Relaxed crystal structures

ScSbS3 (I4/mmm), relaxed in r2SCAN+rVV10:
{"group": "I4/mmm", "cell": {"a": 3.952, "c": 26.851}, "sites": [["Sc", "4e", 0, 0, 0.1861], ["Sb", "4e", 0, 0, 0.435], ["S", "4d", 0, 0.5, 0.25], ["S", "4e", 0, 0, 0.0755], ["S", "4e", 0, 0, 0.3452]]}

ScSbS3 (Pnma), relaxed in r2SCAN+rVV10:
{"group": "Pnma", "cell": {"a": 7.211, "b": 9.503, "c": 6.404}, "sites": [["Sc", "4a", 0, 0, 0], ["Sb", "4c", 0.0295, 0.25, 0.4813], ["S", "4c", 0.4458, 0.25, 0.6434], ["S", "8d", 0.1831, 0.5621, 0.6643]]}

ScSbS3 (P21/m), relaxed in r2SCAN+rVV10:
{"group": "P2_1/m", "cell": {"a": 3.907, "b": 9.403, "c": 6.268, "beta": 107.11}, "sites": [["Sc", "2a", 0, 0, 0], ["Sb", "2e", 0.438, 0.25, 0.4972], ["S", "2e", 0.9636, 0.25, 0.8316], ["S", "4f", 0.6217, 0.4432, 0.2707]]}

ScSbS3 (C2/m), relaxed in r2SCAN+rVV10:
{"group": "C2/m", "cell": {"a": 14.019, "b": 3.769, "c": 9.011, "beta": 97.03}, "sites": [["Sc", "4i", 0.3032, 0, 0.8704], ["Sb", "4i", 0.8865, 0, 0.5488], ["S", "4i", 0.4569, 0, 0.7193], ["S", "4i", 0.7382, 0, 0.6661], ["S", "4i", 0.8594, 0, 0.039]]}

ScSbS3 (Pnma), relaxed in r2SCAN+rVV10:
{"group": "Pnma", "cell": {"a": 10.71, "b": 3.617, "c": 11.102}, "sites": [["Sb", "4c", 0.5343, 0.25, 0.2026], ["Sc", "4c", 0.673, 0.75, 0.4952], ["S", "4c", 0.6377, 0.75, 0.0629], ["S", "4c", 0.7204, 0.25, 0.3324], ["S", "4c", 0.4551, 0.75, 0.3826]]}

ScSbS3 (R3c), relaxed in r2SCAN+rVV10:
{"group": "R3c", "cell": {"a": 6.8, "c": 17.753}, "sites": [["Sc", "6a", 0, 0, 0.985], ["Sb", "6a", 0, 0, 0.2957], ["S", "18b", 0.0671, 0.3533, 0.0551]]}

ScSbS3 (Pnma), relaxed in r2SCAN+rVV10:
{"group": "Pnma", "cell": {"a": 13.189, "b": 3.719, "c": 9.751}, "sites": [["Sc", "4c", 0.0308, 0.25, 0.1502], ["Sb", "4c", 0.1477, 0.75, 0.4431], ["S", "4c", 0.2034, 0.25, 0.2841], ["S", "4c", 0.9766, 0.75, 0.336], ["S", "4c", 0.1123, 0.75, 0.0159]]}
